Relaxed structures: F-43m InP(110) on P63/m Ba4Ta2O9(10-10)

4 cells of InP(110) on 1 of Ba4Ta2O9(10-10), with [001] along [1-210]; the film is strained by +3.1% and −1.4% in the plane and −1.0% along its normal. The learned potential PET-MAD placed the film on the substrate, for up to three pairs of terminations. DFT then relaxed up to 6 Å on each side of the interface, with the rest of the substrate held and the rest of the film rigid, and the same atoms of each slab alone.

The interface (32 Ba, 44 In, 72 O, 44 P and 16 Ta atoms), relaxed in r2SCAN+rVV10:
208
Lattice="6.0694 0 0 0 16.4172 0 0 0 60.48" pbc="T T F"
O 5.56 9.933 7.556
Ba 3.077 10.426 7.56
Ba 3.089 14.191 7.559
O 5.569 14.692 7.562
O 1.23 12.307 8.185
O 4.557 12.311 8.626
Ta 0.007 10.805 9.104
Ta 0.015 13.809 9.107
O 1.645 9.925 9.562
O 1.654 14.685 9.567
O 4.831 10.023 10.316
O 4.841 14.597 10.319
O 0.296 12.307 10.677
Ba 3.039 12.316 10.945
Ba 3.052 8.214 10.965
Ba 3.061 16.407 10.957
Ba 3.114 4.103 11.307
O 5.847 4.1 11.294
O 1.495 1.842 11.666
O 1.492 6.356 11.664
O 4.533 1.688 12.164
O 4.531 6.513 12.165
Ta 0.064 2.595 12.628
Ta 0.062 5.605 12.63
Ba 6.059 10.38 12.64
Ba 6.061 14.256 12.643
O 2.642 9.966 12.771
O 2.644 14.663 12.771
O 1.482 4.101 13.316
O 4.198 12.313 13.414
O 4.834 4.1 13.665
O 1.576 12.313 13.918
O 0.415 1.774 14.315
O 0.415 6.435 14.315
Ba 3.035 2.171 14.425
Ba 3.035 6.038 14.425
Ta 3.035 10.827 14.425
Ta 3.035 13.799 14.425
O 4.665 9.983 14.887
O 4.665 14.643 14.887
O 1.82 9.983 15.606
O 1.82 14.643 15.606
O 3.325 12.313 15.943
Ba 0 0 16.177
Ba 0 4.104 16.177
Ba 0 8.209 16.177
Ba 0 12.313 16.177
O 2.745 4.104 16.412
O 4.249 1.774 16.748
O 4.249 6.435 16.748
O 1.405 1.774 17.468
O 1.405 6.435 17.468
Ta 3.035 2.618 17.929
Ta 3.035 5.59 17.929
Ba 3.035 10.379 17.929
Ba 3.035 14.246 17.929
O 5.654 9.983 18.039
O 5.654 14.643 18.039
O 4.494 4.104 18.437
O 1.169 12.313 18.672
O 1.866 4.104 18.939
O 4.61 12.313 19.174
O 3.45 1.774 19.572
O 3.45 6.435 19.572
Ba 0 2.171 19.682
Ba 0 6.038 19.682
Ta 0 10.827 19.682
Ta 0 13.799 19.682
O 1.63 9.983 20.143
O 1.63 14.643 20.143
O 4.855 9.983 20.863
O 4.855 14.643 20.863
O 0.29 12.313 21.199
Ba 3.035 0 21.434
Ba 3.035 4.104 21.434
Ba 3.035 8.209 21.434
Ba 3.035 12.313 21.434
O 5.779 4.104 21.668
O 1.214 1.774 22.005
O 1.214 6.435 22.005
O 4.439 1.774 22.724
O 4.439 6.435 22.724
Ta 0 2.618 23.186
Ta 0 5.59 23.186
Ba 0 10.379 23.186
Ba 0 14.246 23.186
O 2.619 9.983 23.296
O 2.619 14.643 23.296
O 1.45 4.104 23.729
O 4.256 12.313 23.925
O 4.893 4.104 24.193
O 1.559 12.313 24.303
O 0.384 1.754 24.841
O 0.384 6.455 24.841
Ba 3.049 2.139 24.954
Ba 3.049 6.071 24.953
Ta 2.983 10.815 24.974
Ta 2.983 13.812 24.974
O 4.585 9.9 25.423
O 4.585 14.728 25.424
O 1.564 10.078 25.965
O 1.564 14.549 25.965
O 3.305 12.314 26.307
Ba 6.008 12.313 26.345
Ba 0.011 4.106 26.625
Ba 6.065 8.255 26.665
Ba 6.065 16.373 26.666
O 2.862 4.106 26.865
O 4.356 1.806 27.408
O 4.352 6.409 27.406
O 1.468 1.73 27.864
O 1.465 6.48 27.865
Ta 3.009 2.643 28.441
Ta 3.008 5.571 28.441
O 4.464 4.108 28.97
O 1.741 4.106 29.166
Ba 5.979 2.171 29.941
Ba 5.978 6.044 29.942
O 3.345 1.867 30.179
O 3.343 6.349 30.178
P 1.131 12.319 31.872
P 1.161 8.268 31.971
P 1.161 16.369 31.972
In 2.67 2.007 32.205
P 1.229 4.109 32.165
In 2.669 6.213 32.204
In 2.432 10.31 32.575
In 2.432 14.328 32.575
In 5.877 0.033 34.12
P 4.348 2.064 34.129
P 4.348 6.158 34.129
In 5.877 8.189 34.12
In 5.85 12.319 34.08
In 5.893 4.111 34.215
P 4.349 10.258 34.191
P 4.35 14.382 34.191
P 1.291 0.004 36.22
In 2.832 2.047 36.211
In 2.832 6.175 36.211
P 1.291 8.219 36.219
P 1.271 12.32 36.197
P 1.323 4.111 36.274
In 2.808 10.275 36.26
In 2.808 14.365 36.26
In 5.859 0.006 38.289
P 4.338 2.059 38.289
In 5.859 4.111 38.289
P 4.338 6.164 38.289
In 5.859 8.215 38.289
P 4.338 10.268 38.289
In 5.859 12.319 38.289
P 4.338 14.372 38.289
P 1.304 0.007 40.35
P 1.304 4.111 40.35
P 1.304 8.216 40.35
P 1.304 12.32 40.35
In 2.825 2.059 40.35
In 2.825 6.163 40.35
In 2.825 10.267 40.35
In 2.825 14.371 40.35
In 5.859 0.006 42.411
P 4.338 2.059 42.411
In 5.859 4.111 42.411
P 4.338 6.164 42.411
In 5.859 8.215 42.411
P 4.338 10.268 42.411
In 5.859 12.319 42.411
P 4.338 14.372 42.411
P 1.304 0.007 44.472
In 2.825 2.059 44.472
P 1.304 4.111 44.472
In 2.825 6.163 44.472
P 1.304 8.216 44.472
In 2.825 10.267 44.472
P 1.304 12.32 44.472
In 2.825 14.371 44.472
In 5.859 0.006 46.534
P 4.338 2.059 46.533
In 5.859 4.111 46.534
P 4.338 6.164 46.533
In 5.859 8.215 46.534
P 4.338 10.268 46.533
In 5.859 12.319 46.534
P 4.338 14.372 46.533
P 1.274 0.01 48.617
In 2.804 2.063 48.556
P 1.274 4.115 48.617
In 2.804 6.167 48.556
P 1.274 8.219 48.617
In 2.804 10.272 48.556
P 1.274 12.323 48.617
In 2.804 14.376 48.556
P 4.335 2.063 50.633
P 4.335 6.167 50.633
P 4.335 10.271 50.633
P 4.335 14.376 50.633
In 5.845 0.011 50.73
In 5.845 4.115 50.73
In 5.845 8.219 50.73
In 5.845 12.323 50.73
In 2.407 2.064 52.245
In 2.407 6.169 52.245
In 2.407 10.273 52.245
In 2.407 14.377 52.245
P 1.147 0.011 52.911
P 1.147 4.115 52.911
P 1.147 8.22 52.911
P 1.147 12.324 52.911

The strained slab of F-43m InP(110) alone (44 In and 44 P atoms), relaxed in r2SCAN+rVV10:
88
Lattice="6.0694 0 0 0 16.4172 0 0 0 34.56" pbc="T T F"
P 1.151 0.01 6.767
P 1.152 4.115 6.767
P 1.151 8.218 6.767
P 1.151 12.323 6.767
In 2.416 2.062 7.441
In 2.416 6.167 7.441
In 2.416 10.27 7.441
In 2.415 14.375 7.441
In 5.87 0.009 8.948
In 5.871 4.114 8.948
In 5.87 8.218 8.948
In 5.87 12.322 8.948
P 4.352 2.061 9.055
P 4.352 6.165 9.055
P 4.352 10.27 9.055
P 4.352 14.374 9.055
P 1.288 0.009 11.075
In 2.82 2.061 11.128
P 1.288 4.113 11.075
In 2.82 6.166 11.127
P 1.288 8.218 11.075
In 2.82 10.27 11.127
P 1.288 12.322 11.075
In 2.82 14.374 11.128
In 5.874 0.007 13.159
P 4.353 2.059 13.159
In 5.874 4.111 13.159
P 4.353 6.164 13.159
In 5.874 8.215 13.159
P 4.353 10.268 13.159
In 5.874 12.319 13.159
P 4.353 14.372 13.159
P 1.318 0.007 15.22
In 2.839 2.059 15.22
P 1.318 4.112 15.22
In 2.839 6.163 15.22
P 1.318 8.216 15.22
In 2.839 10.267 15.22
P 1.318 12.32 15.22
In 2.839 14.372 15.22
In 5.874 0.007 17.281
P 4.353 2.059 17.281
In 5.874 4.111 17.281
P 4.353 6.164 17.281
In 5.874 8.215 17.281
P 4.353 10.268 17.281
In 5.874 12.319 17.281
P 4.353 14.372 17.281
P 1.318 0.007 19.342
In 2.839 2.059 19.342
P 1.318 4.112 19.342
In 2.839 6.163 19.342
P 1.318 8.216 19.342
In 2.839 10.267 19.342
P 1.318 12.32 19.342
In 2.839 14.372 19.342
In 5.874 0.007 21.403
P 4.353 2.059 21.403
In 5.874 4.111 21.403
P 4.353 6.164 21.403
In 5.874 8.215 21.403
P 4.353 10.268 21.403
In 5.874 12.319 21.403
P 4.353 14.372 21.403
In 2.819 2.063 23.425
In 2.819 6.168 23.425
In 2.819 10.272 23.425
In 2.819 14.376 23.425
P 1.289 0.011 23.486
P 1.289 4.115 23.486
P 1.289 8.219 23.486
P 1.289 12.323 23.486
P 4.349 2.063 25.503
P 4.349 6.167 25.503
P 4.349 10.271 25.503
P 4.349 14.376 25.503
In 5.86 0.011 25.6
In 5.86 4.115 25.6
In 5.86 8.219 25.6
In 5.86 12.324 25.6
In 2.421 2.065 27.115
In 2.421 6.169 27.115
In 2.421 10.273 27.115
In 2.421 14.377 27.115
P 1.162 0.011 27.781
P 1.162 4.115 27.781
P 1.162 8.22 27.781
P 1.162 12.324 27.781
